Relaxed surfaces of HfMo6S14Cl6Br6 (R-3m)

Miller indices refer to the conventional cell with roughly a = 12.3 Å, c = 19.7 Å. A slab's termination, or an adsorbate's site, needn't be the most stable one. Unless it was free, the lattice is the bulk crystal's, which may come from another functional.

A (11-20) slab (12 Br, 12 Cl, 2 Hf, 12 Mo and 28 S atoms), relaxed in r2SCAN+D4:
66
Lattice="9.6902 0 0 -5.6121 14.5151 0 0 0 26.5511" pbc="T T F"
Cl 6.172 3.975 7.151
Cl -2.094 10.54 7.151
S 3.283 5.693 7.85
S 0.795 8.822 7.85
Br 1.861 0.199 8.175
Br 2.217 14.316 8.175
S 2.365 4.07 8.653
S 1.713 10.445 8.653
Mo 4.738 3.963 8.946
Mo -0.66 10.552 8.946
Hf 0 0 9.91
Br -0.313 2.619 10.081
Br 4.391 11.896 10.081
S 6.327 2.546 10.231
S 5.48 5.735 10.237
S -1.402 8.78 10.237
S -2.249 11.969 10.231
S 4.36 2.021 10.291
Mo 3.119 5.618 10.341
Mo 0.959 8.897 10.341
S -0.282 12.494 10.291
Cl 0.712 6.408 10.418
Cl 3.366 8.108 10.418
Mo 4.816 3.956 11.638
Mo -0.738 10.559 11.638
Br 1.849 0.49 11.8
Br 2.229 14.025 11.8
S 2.437 3.935 11.905
S 1.641 10.58 11.905
S 3.281 5.539 12.824
S 0.797 8.976 12.824
Cl 6.786 4.852 12.937
Cl -2.708 9.663 12.937
Cl 4.943 2.406 13.614
Cl -0.865 12.109 13.614
S 8.448 1.718 13.727
S -4.37 12.797 13.727
S -0.398 3.323 14.646
S 4.476 11.192 14.646
Br 0.19 6.768 14.751
Br 3.888 7.747 14.751
Mo 6.914 3.301 14.913
Mo -2.836 11.214 14.913
Cl 1.327 0.85 16.133
Cl 2.751 13.665 16.133
Mo 8.611 1.639 16.21
Mo -4.532 12.876 16.21
S 6.25 1.523 16.314
S 5.402 4.711 16.32
S 7.369 5.236 16.26
S -3.291 9.279 16.26
S -1.324 9.804 16.32
S -2.172 12.992 16.314
Br 2.352 4.638 16.47
Br 1.726 9.877 16.47
Hf 2.039 7.258 16.641
Mo 6.991 3.295 17.605
Mo -2.913 11.221 17.605
S -0.326 3.188 17.898
S 4.404 11.327 17.898
Br 0.178 7.058 18.376
Br 3.9 7.457 18.376
S 8.446 1.565 18.701
S -4.368 12.95 18.701
Cl 5.557 3.283 19.4
Cl -1.479 11.232 19.4

A (0001) slab (12 Br, 12 Cl, 2 Hf, 12 Mo and 28 S atoms), relaxed in r2SCAN+D4:
66
Lattice="12.1772 0 0 -6.0886 10.5457 0 0 0 25.9324" pbc="T T F"
S 0 1.811 7.534
S -4.52 9.64 7.534
S 4.52 9.64 7.534
Br -1.778 6.004 7.951
Br 1.778 6.004 7.951
Br 0 9.083 7.951
Cl 3.352 1.936 8.159
Cl 8.825 1.936 8.159
Cl 6.089 6.675 8.159
S 6.089 3.515 8.384
Mo 1.358 0.784 9.213
Mo 10.819 0.784 9.213
S 0 2.903 9.243
Mo 6.089 8.977 9.213
S -3.575 9.094 9.243
S 3.575 9.094 9.243
Hf 0 7.03 9.532
S 6.089 0.629 10.063
Mo 4.731 2.732 10.127
Mo 7.446 2.732 10.127
S 3.589 4.958 10.063
S 8.588 4.958 10.063
Mo 6.089 5.082 10.127
S 0 0 10.955
Cl 2.725 1.573 11.179
Cl 9.452 1.573 11.179
Cl 6.089 7.399 11.179
Br 0 5.001 11.261
Br -1.758 8.045 11.261
Br 1.758 8.045 11.261
S 6.089 1.681 11.798
S 4.5 4.432 11.798
S 7.677 4.432 11.798
S -1.588 6.114 14.135
S 1.588 6.114 14.135
S 0 8.864 14.135
Br 4.331 2.5 14.671
Br 7.847 2.5 14.671
Br 6.089 5.545 14.671
Cl 0 3.147 14.754
Cl -3.364 8.972 14.754
Cl 3.364 8.972 14.754
S 0 0 14.978
Mo 0 5.463 15.806
Mo -1.357 7.814 15.806
Mo 1.357 7.814 15.806
S -2.5 5.587 15.869
S 2.5 5.587 15.869
S 0 9.917 15.869
Hf 6.089 3.515 16.4
S 2.514 1.451 16.689
S 9.663 1.451 16.689
Mo 0 1.568 16.719
S 6.089 7.643 16.689
Mo -4.73 9.762 16.719
Mo 4.73 9.762 16.719
S 0 7.03 17.548
Cl 0 3.871 17.773
Cl -2.736 8.61 17.773
Cl 2.736 8.61 17.773
Br 6.089 1.463 17.982
Br 4.311 4.542 17.982
Br 7.866 4.542 17.982
S 1.569 0.906 18.398
S 10.608 0.906 18.398
S 6.089 8.734 18.398

A (11-26) slab (24 Br, 24 Cl, 4 Hf, 24 Mo and 56 S atoms), relaxed in r2SCAN+D4:
132
Lattice="15.5623 0 0 6.0339 18.8165 0 0 0 29.0504" pbc="T T F"
S 6.521 2.083 7.812
Br 2.822 7.804 8.218
S 6.639 5.301 8.379
Cl 14.355 13.082 8.498
Br 18.669 11.643 8.691
Cl 9.116 0.218 8.992
S 9.122 3.587 9.026
S 5.453 0.981 9.129
S 16.408 16.063 9.151
Mo 5.411 3.51 9.373
Br 5.816 9.527 9.414
S 13.175 16.182 9.411
Cl 3.135 3.49 9.635
S 5.469 5.948 9.927
Mo 7.589 2.001 9.965
Hf 3.272 9.452 10.079
Mo 14.958 14.557 10.146
Cl 19.374 15.798 10.207
Cl 9.036 6.714 10.407
Mo 7.572 4.668 10.49
S 6.748 14.131 10.494
Br 12.869 1.312 10.681
Br 16.322 9.564 10.692
S 16.973 13.185 10.672
Mo 15.045 17.206 10.713
S 9.544 3.171 10.979
S 6.76 17.195 11.2
Mo 17.136 15.595 11.346
S 13.273 15.72 11.386
S 6.165 3.08 11.512
Br 12.903 4.771 11.545
S 5.549 12.903 11.583
Cl 7.631 0.262 11.756
Br 3.718 7.387 11.771
Cl 9.109 12.064 11.754
S 17.11 18.055 11.795
S 10.42 9.187 11.917
S 9.235 15.438 11.952
Mo 5.463 15.381 12.071
S 7.107 9.129 12.152
S 15.818 13.805 12.238
Br 15.674 2.681 12.404
Br 3.649 10.81 12.43
Mo 7.607 13.852 12.705
S 21.104 17.813 12.701
Cl 7.489 5.519 12.837
Mo 8.959 7.576 12.796
Hf 13.13 2.62 12.91
S 15.892 16.885 12.93
Cl 13.349 8.946 13.055
Cl 18.789 15.123 13.198
Mo 7.594 16.5 13.329
Cl 9.059 18.578 13.342
S 10.995 6.251 13.386
S 16.287 7.27 13.359
Mo 8.963 10.198 13.454
Br 10.522 2.454 13.55
Br 12.766 13.322 13.781
S 9.51 14.98 13.916
S 7.269 8.644 14.115
Mo 11.08 8.644 14.104
S 16.267 10.327 14.136
S 6.174 14.881 14.247
Br 13.234 0.41 14.448
S 15.067 6.05 14.419
Cl 7.49 12.034 14.416
Cl 2.994 5.096 14.634
S 10.979 11.079 14.631
Br 12.812 16.719 14.603
S 4.31 2.248 14.803
S 9.779 6.803 14.914
S 3.215 8.486 14.936
Mo 14.966 8.486 14.946
S 0.973 2.15 15.135
Br 13.28 3.808 15.27
Br 15.523 14.675 15.5
Mo 17.083 6.932 15.596
Mo 2.889 0.63 15.721
S 9.759 9.86 15.691
S 15.051 10.878 15.665
Cl 7.458 17.368 15.708
Cl 7.257 2.007 15.852
Cl 12.697 8.184 15.996
S 10.154 0.245 16.121
Hf 12.916 14.509 16.14
Cl 18.556 11.61 16.213
Mo 2.877 3.278 16.346
Mo 17.087 9.554 16.254
S 10.975 18.133 16.35
Br 6.834 6.32 16.621
Br 10.372 14.449 16.647
S 10.228 3.324 16.812
S 3.377 8.001 16.899
Mo 5.02 1.749 16.979
S 1.248 1.691 17.098
S 15.625 7.942 17.134
Cl 16.937 5.065 17.296
Br 6.766 9.743 17.279
Cl 18.415 16.867 17.295
S 14.97 17.891 17.255
S 4.935 4.227 17.467
Br 13.143 12.358 17.505
S 19.88 14.05 17.539
S 12.773 1.41 17.665
Mo 8.91 1.534 17.705
S 9.758 18.751 17.851
S 16.502 13.959 18.071
Mo 17.034 18.739 18.338
S 9.073 3.945 18.379
Br 9.724 7.565 18.358
Br 13.177 15.818 18.369
S 3.735 2.999 18.556
Cl 17.01 10.415 18.643
Mo 18.474 12.462 18.561
Cl 6.671 1.331 18.844
Mo 11.088 2.572 18.904
Hf 7.211 7.678 18.972
S 5.015 11.181 19.123
Mo 18.457 15.128 19.085
Cl 7.348 13.639 19.415
S 12.871 0.947 19.64
Br 4.668 7.603 19.636
Mo 5.073 13.619 19.677
S 9.638 1.066 19.9
S 20.593 16.149 19.921
S 16.924 13.542 20.025
Cl 16.93 16.912 20.059
Br 7.377 5.487 20.36
Cl 11.69 4.047 20.552
S 3.844 11.829 20.672
Br 7.662 9.326 20.833
S 19.525 15.047 21.238

A (11-23) slab (18 Br, 18 Cl, 3 Hf, 18 Mo and 42 S atoms), relaxed in r2SCAN+D4:
99
Lattice="9.6902 0 0 -2.039 19.6548 0 0 0 30.0663" pbc="T T F"
Cl 7.806 2.557 8.024
S 2.76 9.114 8.094
Br 4.296 15.624 8.244
S 0.904 9.288 8.876
S 8.994 5.628 9.027
Cl 1.119 12.734 9.041
S 4.985 11.269 9.126
Br 7.103 18.083 9.221
Mo 2.628 11.072 9.459
S 1.316 3.182 9.737
Cl 2.702 6.098 9.689
Mo 8.709 3.313 9.99
S 5.107 8.386 10.226
Br 3.552 18.628 10.227
Hf 5.253 16.673 10.342
Mo 2.721 8.535 10.428
S 4.247 12.75 10.351
Br 7.092 14.791 10.46
S 8.091 5.466 10.837
S 8.81 0.975 10.864
Mo 0.78 5.124 10.981
Mo 4.474 10.426 11.306
Cl 2.62 0.989 11.579
S 2.143 10.483 11.637
Br 3.538 15.112 11.803
Mo 0.726 2.581 11.943
Cl 0.942 7.517 11.862
Cl 6.893 10.74 11.944
S 8.034 2.408 12.089
S 4.476 8.04 12.131
S 1.081 17.404 12.452
Br 5.267 4.41 12.611
S 2.311 4.332 12.765
Br 5.771 17.59 12.835
S -0.871 17.596 12.975
S 0.356 4.541 13.266
S 6.894 13.992 13.404
Cl 4.336 11.347 13.627
S 3.098 19.551 13.603
Mo 0.711 19.367 13.766
Br 7.521 6.766 13.941
Cl 0.673 14.457 14
Cl 0.813 1.304 14.109
S -0.606 11.591 14.11
Mo 6.749 11.671 14.315
S 4.341 1.343 14.779
Br 3.777 7.233 14.799
S 3.111 16.608 14.818
Mo 0.73 16.86 14.76
Hf 5.612 5.36 15.033
S 6.074 13.767 15.248
Br 7.447 3.486 15.267
S 6.883 9.376 15.288
Mo -1.235 13.514 15.307
Mo 2.436 18.704 15.751
Cl 0.721 9.415 15.957
S 0.101 18.783 15.956
Br 3.703 3.953 16.126
Cl -1.178 15.917 16.066
Mo 8.475 11.007 16.3
Cl 4.85 19.027 16.439
S 6.087 10.823 16.463
S 2.291 16.382 16.662
S 1.178 6.179 16.801
S 0.366 12.778 17.092
Br 3.414 12.784 17.231
S 8.913 6.387 17.302
Br 5.957 6.309 17.455
S 8.105 12.97 17.614
S 6.749 2.68 17.935
S 3.191 8.311 17.977
Mo 0.808 8.138 18.124
Cl 2.293 19.634 18.123
Cl 0.592 3.202 18.205
Br 5.648 15.262 18.264
S 9.082 0.236 18.429
Cl 8.605 9.731 18.487
Mo 6.75 0.293 18.76
Mo 0.754 5.596 19.086
S 3.133 5.254 19.229
S 2.414 9.745 19.202
Mo 8.503 2.184 19.638
Br 2.094 15.583 19.606
Hf 3.933 13.701 19.725
S 4.938 17.624 19.716
S 6.117 2.333 19.84
Br 5.633 11.746 19.839
Mo 2.515 7.407 20.077
S 0.218 7.537 20.329
Cl 8.522 4.622 20.378
Mo 6.557 19.302 20.608
Br 2.083 12.291 20.846
S 4.2 19.106 20.941
S 2.23 5.092 21.039
Cl -1.624 17.64 21.025
S 0.63 1.432 21.191
Br 4.889 14.751 21.822
S 8.464 1.606 21.972
Cl 3.418 8.162 22.042

A (22-43) slab (24 Br, 24 Cl, 4 Hf, 24 Mo and 56 S atoms), relaxed in r2SCAN+D4 with the first 68 atoms held:
132
Lattice="15.0771 0 0 -4.9175 20.5102 0 0 0 29.5334" pbc="T T F"
Mo 11.471 3.557 12.037
Mo 1.309 10.352 11.957
Mo 0.112 18.907 12.336
Br 5.037 3.775 12.466
Cl 8.99 3.777 12.469
S -0.478 8.85 12.497
Br 1.63 1.912 12.694
S 6.819 17.577 12.717
Cl -1.26 14.529 12.754
S -1.797 17.644 12.847
S 2.081 17.633 12.827
S 13.258 2.239 12.938
Br 11.151 8.856 12.905
Cl 6.279 13.972 13.039
S 11.483 1.27 13.052
S 1.298 8.19 13.215
Mo 0.213 12.508 13.192
Hf 2.621 4.243 13.382
S 3.944 0.296 13.549
Mo 0.112 16.489 13.572
S 8.836 7.216 13.712
Cl 9.123 15.025 13.725
S 7.061 6.248 13.826
S -1.756 11.363 13.937
S 2.122 11.353 13.917
Br 4.251 20.141 13.859
S 8.583 11.42 14.047
Cl 1.584 14.468 14.01
Br 3.612 6.575 14.07
Br 0.205 4.711 14.298
Cl 11.329 4.71 14.295
S 0.802 20.147 14.267
Mo 0.213 10.089 14.428
Mo 8.848 4.93 14.727
Mo -0.985 18.644 14.807
Mo 7.651 13.485 15.106
Cl -3.466 18.865 15.239
Br 7.658 18.863 15.235
S 7.061 3.428 15.266
Cl 6.279 9.107 15.523
S -0.72 12.155 15.487
Br 4.251 16.999 15.463
S 5.742 12.221 15.616
S 9.62 12.211 15.597
Br 3.612 3.434 15.675
S 0.802 17.327 15.707
Cl -1.26 8.549 15.808
S -0.973 16.358 15.821
S 8.836 2.768 15.984
Mo 7.751 7.086 15.962
Hf 5.242 19.331 16.151
Mo 7.651 11.067 16.341
S 6.566 15.384 16.319
S 1.298 1.794 16.481
Cl 1.584 9.603 16.495
S 14.599 0.825 16.595
Br -3.288 14.718 16.628
S 5.782 5.941 16.706
S 9.66 5.931 16.686
Br 11.151 1.153 16.84
S 1.044 5.997 16.816
Cl 9.123 9.045 16.779
S 8.341 14.724 17.037
Cl -1.127 19.797 17.064
Br 2.826 19.799 17.067
Mo 7.751 4.667 17.197
Mo -3.608 20.018 17.496
Mo 6.554 13.222 17.576
Cl 12.264 4.81 7.586
Cl 10.834 15.138 8.17
Br 9.76 10.939 8.291
S 7.308 17.204 8.253
S 9.105 18.127 8.328
S 13.417 1.699 8.493
Mo 8.927 15.772 9.269
Mo 12.621 3.809 9.617
Br 12.646 9.105 9.634
S 7.11 14.293 9.726
Br 9.254 7.479 9.797
S -0.518 2.454 9.991
S 10.689 2.597 10.031
Cl 6.304 19.92 10.025
Cl -0.399 19.829 10.294
Hf 10.275 9.753 10.469
S 8.881 13.587 10.481
Mo 7.834 17.94 10.481
Mo 12.565 1.385 10.819
S 11.518 5.725 10.779
Cl 3.215 9.745 10.838
S -0.388 11.739 10.988
S 1.414 12.678 11.014
Br 1.852 5.211 11.127
S 5.837 16.78 11.126
S 9.731 16.73 11.211
S 1.026 16.825 11.274
Br 7.851 10.296 11.355
Cl 9.136 19.884 11.362
S 13.284 5.048 11.543
Br 11.208 12.109 11.455
Mo 7.777 15.498 11.686
Mo 0.086 8.076 17.847
S 9.656 18.527 17.99
Br 11.732 11.466 18.079
Cl 13.804 3.69 18.172
Br 0.012 13.278 18.179
S 6.837 6.749 18.259
S 13.21 6.844 18.322
S 2.027 6.794 18.407
Br 6.011 18.363 18.407
S 6.449 10.897 18.52
S 8.251 11.835 18.545
Mo 0.216 1.679 18.714
Cl 4.649 13.829 18.696
S -3.655 17.85 18.754
Mo 0.03 5.634 19.052
S -1.017 9.988 19.053
Hf -2.412 13.822 19.065
Cl 8.262 3.745 19.24
S 2.092 0.467 19.503
S 13.298 0.611 19.543
Cl 1.56 3.654 19.508
Br -1.391 16.095 19.736
S 0.753 9.281 19.807
Br 10.294 14.469 19.899
Mo 10.319 19.765 19.917
Mo -1.063 7.803 20.264
S 14.441 1.365 21.04
S -1.242 5.447 21.206
Br -1.897 12.636 21.242
S 0.555 6.37 21.281
Cl 12.106 8.437 21.363
Cl -4.4 18.765 21.947

A (10-14) slab (18 Br, 18 Cl, 3 Hf, 18 Mo and 42 S atoms), relaxed in r2SCAN+D4 with the first 56 atoms held:
99
Lattice="12.1772 0 0 0 15.5623 0 0 0 31.3025" pbc="T T F"
Br 4.325 14.817 12.019
Br 7.852 14.817 12.019
S 6.089 5.949 12.104
Cl 0 14.286 12.431
Mo 1.358 3.125 12.523
Mo 10.819 3.125 12.523
Cl 3.357 4.62 12.982
Cl 8.82 4.62 12.982
S 1.583 11.343 13.141
S 10.594 11.343 13.141
Br 6.089 12.057 13.328
S 2.497 1.091 13.429
S 9.68 1.091 13.429
Mo 0 1 13.531
S 0 4.786 13.589
Hf 6.089 14.607 13.953
S 0 8.866 14.316
Mo 0 12.652 14.375
S 2.497 12.561 14.477
S 9.68 12.561 14.477
Br 6.089 1.595 14.578
S 1.583 2.309 14.764
S 10.594 2.309 14.764
Cl 3.357 9.031 14.923
Cl 8.82 9.031 14.923
Mo 1.358 10.527 15.383
Mo 10.819 10.527 15.383
Cl 0 14.929 15.474
S 6.089 7.703 15.802
Br 4.325 14.397 15.887
Br 7.852 14.397 15.887
S 6.089 11.033 16.094
S 0 8.652 16.331
Br 1.764 5.288 16.538
Br 10.414 5.288 16.538
S 0 11.983 16.623
Cl 6.089 4.757 16.951
Mo 4.731 9.159 17.042
Mo 7.446 9.159 17.042
Cl 2.731 10.654 17.501
Cl 9.446 10.654 17.501
S 4.505 1.815 17.66
S 7.672 1.815 17.66
Br 0 2.529 17.847
S 3.591 7.125 17.948
S 8.586 7.125 17.948
Mo 6.089 7.034 18.05
S 6.089 10.82 18.108
Hf 0 5.079 18.472
S 6.089 14.9 18.836
Mo 6.089 3.124 18.894
S 3.591 3.033 18.996
S 8.586 3.033 18.996
Br 0 7.629 19.097
S 4.505 8.342 19.283
S 7.672 8.342 19.283
Br 1.944 9.142 7.992
Br 10.233 9.142 7.992
S 4.483 5.285 8.64
S 7.694 5.285 8.64
Br 0 6.218 8.813
Hf 0 8.757 9.567
S 6.089 2.809 9.803
Mo 6.089 6.553 9.863
S 3.566 6.505 9.993
S 8.611 6.505 9.993
Cl 6.089 8.835 9.961
Br 0 11.264 10.232
Cl 2.728 2.98 10.415
Cl 9.449 2.98 10.415
Mo 4.726 4.462 10.876
Mo 7.451 4.462 10.876
S 0 1.669 11.286
S 0 5.006 11.565
Br 1.763 8.265 11.594
Br 10.415 8.265 11.594
S 6.089 2.575 11.811
Cl 2.732 15.185 19.101
Cl 9.446 15.185 19.101
S 0 13.778 19.648
Mo 4.731 1.002 19.871
Mo 7.446 1.002 19.871
Cl 6.089 5.387 19.994
Br 1.76 4.827 20.416
Br 10.417 4.827 20.416
S 0 1.486 20.533
S 6.089 14.696 20.856
Mo 1.353 15.024 21.13
Mo 10.825 15.024 21.13
S 6.089 2.44 21.152
Cl 0 10.47 21.532
S 2.493 12.828 21.543
S 9.684 12.828 21.543
Mo 0 12.76 21.724
Cl 3.273 0.932 21.914
Cl 8.904 0.932 21.914
S 0 0.876 22.504
S 1.653 13.735 23.147
S 10.524 13.735 23.147

A (10-14) slab (18 Br, 18 Cl, 3 Hf, 18 Mo and 42 S atoms), relaxed in r2SCAN+D4 with the first 56 atoms held:
99
Lattice="12.1772 0 0 0 15.5623 0 0 0 31.3025" pbc="T T F"
Br 4.325 14.817 12.019
Br 7.852 14.817 12.019
S 6.089 5.949 12.104
Cl 0 14.286 12.431
Mo 1.358 3.125 12.523
Mo 10.819 3.125 12.523
Cl 3.357 4.62 12.982
Cl 8.82 4.62 12.982
S 1.583 11.343 13.141
S 10.594 11.343 13.141
Br 6.089 12.057 13.328
S 2.497 1.091 13.429
S 9.68 1.091 13.429
Mo 0 1 13.531
S 0 4.786 13.589
Hf 6.089 14.607 13.953
S 0 8.866 14.316
Mo 0 12.652 14.375
S 2.497 12.561 14.477
S 9.68 12.561 14.477
Br 6.089 1.595 14.578
S 1.583 2.309 14.764
S 10.594 2.309 14.764
Cl 3.357 9.031 14.923
Cl 8.82 9.031 14.923
Mo 1.358 10.527 15.383
Mo 10.819 10.527 15.383
Cl 0 14.929 15.474
S 6.089 7.703 15.802
Br 4.325 14.397 15.887
Br 7.852 14.397 15.887
S 6.089 11.033 16.094
S 0 8.652 16.331
Br 1.764 5.288 16.538
Br 10.414 5.288 16.538
S 0 11.983 16.623
Cl 6.089 4.757 16.951
Mo 4.731 9.159 17.042
Mo 7.446 9.159 17.042
Cl 2.731 10.654 17.501
Cl 9.446 10.654 17.501
S 4.505 1.815 17.66
S 7.672 1.815 17.66
Br 0 2.529 17.847
S 3.591 7.125 17.948
S 8.586 7.125 17.948
Mo 6.089 7.034 18.05
S 6.089 10.82 18.108
Hf 0 5.079 18.472
S 6.089 14.9 18.836
Mo 6.089 3.124 18.894
S 3.591 3.033 18.996
S 8.586 3.033 18.996
Br 0 7.629 19.097
S 4.505 8.342 19.283
S 7.672 8.342 19.283
Br 1.944 9.146 7.979
Br 10.233 9.146 7.979
S 4.483 5.279 8.641
S 7.694 5.279 8.641
Br 0 6.233 8.803
Hf 0 8.77 9.565
S 6.089 2.806 9.805
Mo 6.089 6.55 9.861
S 3.567 6.501 9.991
S 8.61 6.501 9.991
Cl 6.089 8.832 9.954
Br 0 11.278 10.205
Cl 2.729 2.979 10.416
Cl 9.448 2.979 10.416
Mo 4.727 4.46 10.878
Mo 7.451 4.46 10.878
S 0 1.669 11.286
S 0 5.004 11.566
Br 1.761 8.278 11.581
Br 10.416 8.278 11.581
S 6.089 2.573 11.814
Cl 2.733 15.181 19.106
Cl 9.444 15.181 19.106
S 0 13.766 19.659
Mo 4.73 1.001 19.872
Mo 7.447 1.001 19.872
Cl 6.089 5.388 19.994
Br 1.762 4.833 20.412
Br 10.416 4.833 20.412
S 0 1.48 20.543
S 6.089 14.695 20.855
Mo 1.353 15.016 21.137
Mo 10.824 15.016 21.137
S 6.089 2.44 21.152
S 2.489 12.821 21.549
S 9.688 12.821 21.549
Cl 0 10.451 21.746
Mo 0 12.755 21.74
Cl 3.278 0.928 21.917
Cl 8.899 0.928 21.917
S 0 0.869 22.512
S 1.657 13.731 23.158
S 10.52 13.731 23.158

A (01-15) slab (18 Br, 18 Cl, 3 Hf, 18 Mo and 42 S atoms), relaxed in r2SCAN+D4 with the first 52 atoms held:
99
Lattice="12.1772 0 0 6.0886 18.7988 0 0 0 29.7808" pbc="T T F"
Br 12.177 5.781 12.044
Cl 6.089 15.162 12.227
Br 10.414 14.496 12.325
Br 13.941 14.496 12.325
S 6.089 1.257 12.419
Mo 6.089 17.695 12.395
S 8.586 17.832 12.401
S 15.768 17.832 12.401
S 4.505 5.421 12.688
S 7.672 5.421 12.688
Cl 2.731 2.535 13.121
Cl 9.446 2.535 13.121
S 12.177 10.416 13.365
S 12.177 0.981 13.47
Hf 12.177 16.036 13.513
S 6.089 12.292 13.555
S 6.089 2.858 13.661
Cl 8.82 10.739 13.905
Cl 15.535 10.739 13.905
S 10.594 7.852 14.338
S 13.76 7.852 14.338
S 12.177 12.016 14.607
S 8.586 14.241 14.625
S 15.768 14.241 14.625
Mo 6.089 14.377 14.631
Br 10.414 17.576 14.701
Br 13.941 17.576 14.701
Cl 6.089 16.911 14.799
Br 6.089 7.492 14.982
Mo 10.819 10.034 15.302
Mo 13.535 10.034 15.302
Mo 4.731 12.178 15.465
Mo 7.446 12.178 15.465
Br 12.177 14.72 15.785
Cl 12.177 5.302 15.968
Br 4.325 4.636 16.066
Br 7.852 4.636 16.066
Mo 12.177 7.835 16.136
S 9.68 7.972 16.142
S 14.675 7.972 16.142
S 6.089 10.196 16.16
S 7.672 14.36 16.429
S 16.683 14.36 16.429
Cl 9.446 11.474 16.862
Cl 14.908 11.474 16.862
S 6.089 0.556 17.106
S 12.177 9.92 17.211
S 12.177 2.433 17.297
Hf 6.089 6.176 17.254
S 6.089 11.797 17.402
Cl 2.731 0.879 17.646
Cl 9.446 0.879 17.646
Br 12.177 8.903 7.792
Br 10.44 5.66 8.591
Br 13.914 5.66 8.591
Cl 6.089 7.125 9.389
S 12.177 1.498 9.638
Hf 12.177 7.305 9.695
S 6.089 3.437 9.801
Cl 3.345 1.813 10.166
Cl 8.832 1.813 10.166
S 7.67 17.732 10.6
S 16.684 17.732 10.6
S 12.177 3.129 10.868
S 3.564 5.31 10.877
S 8.613 5.31 10.877
Mo 6.089 5.451 10.934
Br 10.281 8.591 10.976
Br 14.074 8.591 10.976
Br 12.177 17.329 11.28
Mo 1.357 1.115 11.566
Mo 10.821 1.115 11.566
Mo 4.729 3.249 11.723
Mo 7.448 3.249 11.723
S 10.521 16.822 18.114
S 13.834 16.822 18.114
S 6.089 2.204 18.323
S 2.52 4.38 18.377
S 9.657 4.38 18.377
Mo 12.177 4.517 18.355
Br 4.326 7.622 18.498
Br 7.852 7.622 18.498
Cl 12.177 7.016 18.553
Mo 4.733 0.231 19.042
Mo 7.444 0.231 19.042
Mo 1.364 2.311 19.179
Mo 10.813 2.311 19.179
Br 6.089 4.76 19.543
S 12.177 0.267 19.754
Mo 12.177 16.836 19.846
S 9.691 17.001 19.963
S 14.664 17.001 19.963
S 1.558 4.481 20.17
S 10.619 4.481 20.17
Cl 3.374 1.67 20.592
Cl 8.803 1.67 20.592
S 6.089 0.067 20.968
S 12.177 1.788 21.082
Cl 12.177 15.253 21.522

A (21-31) slab (18 Br, 18 Cl, 3 Hf, 18 Mo and 42 S atoms), relaxed in r2SCAN+D4 with the first 49 atoms held:
99
Lattice="9.6902 0 0 -3.5731 22.6079 0 0 0 29.8848" pbc="T T F"
S 5.305 11.356 12.329
Br 2.376 2.842 12.541
S 5.325 2.883 12.553
S 7.281 3.391 12.695
S 4.498 9.552 12.774
Mo 6.883 9.536 13.004
Hf 2.039 5.35 13.243
Cl -0.657 15.393 13.215
S -2.346 18.64 13.23
S 2.851 14.668 13.255
Cl 1.162 17.914 13.27
Mo 6.885 1.163 13.482
S 9.27 1.147 13.711
S 6.488 7.308 13.79
S 8.443 7.816 13.932
Br 1.702 7.857 13.944
S 4.89 21.951 14.156
S 3.658 15.979 14.571
Cl 1.382 22.551 14.567
Mo 5.177 10.729 14.747
Br 0.16 4.392 14.806
S 7.515 10.909 14.797
Mo 1.273 15.873 14.775
Cl 2.775 11.522 14.969
Br 3.918 5.358 15.076
Br 4.238 19.32 15.318
Cl 5.381 13.156 15.426
Mo 6.883 8.805 15.619
S 0.641 13.769 15.597
Mo 2.979 13.949 15.647
Br -1.694 20.287 15.588
Cl 6.774 2.127 15.828
S 4.498 8.699 15.823
S 3.266 2.727 16.238
Br 6.454 16.821 16.45
S -0.287 16.862 16.462
S 1.668 17.37 16.604
S 2.459 0.923 16.683
Mo 4.844 0.907 16.913
Cl 6.994 6.764 17.124
S 5.305 10.011 17.139
S 0.812 6.038 17.164
Cl -0.877 9.285 17.179
Hf 6.117 19.328 17.152
Mo 1.273 15.142 17.391
S 3.658 15.126 17.62
S 0.876 21.287 17.699
S 2.831 21.795 17.841
Br 5.78 21.836 17.853
Cl 0.685 18.647 7.443
Br 2.523 14.392 7.55
Br 6.076 15.13 7.863
S -2.247 20.113 8.505
Br 5.045 11.725 8.807
S 6.533 18.322 8.822
Mo -0.789 18.156 9.133
Cl 5.442 2.326 9.185
S 8.379 0.556 9.343
Hf 4.25 14.061 9.362
S -1.183 15.931 9.897
S 0.788 16.45 10.047
Br 3.772 16.557 10.333
S 9.279 1.91 10.553
Mo 6.909 1.881 10.887
Br 2.324 12.999 10.867
Mo -2.459 19.381 10.873
S -0.096 19.527 10.868
Cl 4.803 20.14 11.13
Cl -1.35 10.091 11.35
Br 0.191 5.613 11.472
Br 5.995 14.074 11.484
Br 3.864 6.043 11.575
Cl -2.267 21.794 11.597
Mo -0.771 17.433 11.722
S 2.647 22.421 11.667
Mo 5.012 22.546 11.753
S 6.531 17.334 11.911
S 2.846 13.305 18.063
Mo 3.137 2.114 18.637
Mo -0.83 7.193 18.645
S 1.559 7.329 18.568
S 5.498 2.259 18.733
Cl 0.697 2.876 18.746
Br 4.289 18.65 18.86
Cl -0.251 14.534 19.016
Br -1.735 19.102 18.98
Cl 3.285 4.554 19.312
S 8.195 5.054 19.401
Mo 4.819 0.181 19.503
Mo 0.856 5.237 19.505
S 2.443 0.129 19.814
S 7.177 8.052 20.295
S -0.596 8.642 20.557
S 3.32 1.485 21.049
Mo -0.913 6.361 21.217
Cl 2.74 22.384 21.206
S 1.441 6.248 21.612
S 0.564 4.443 21.871
Cl 7.278 5.821 22.89
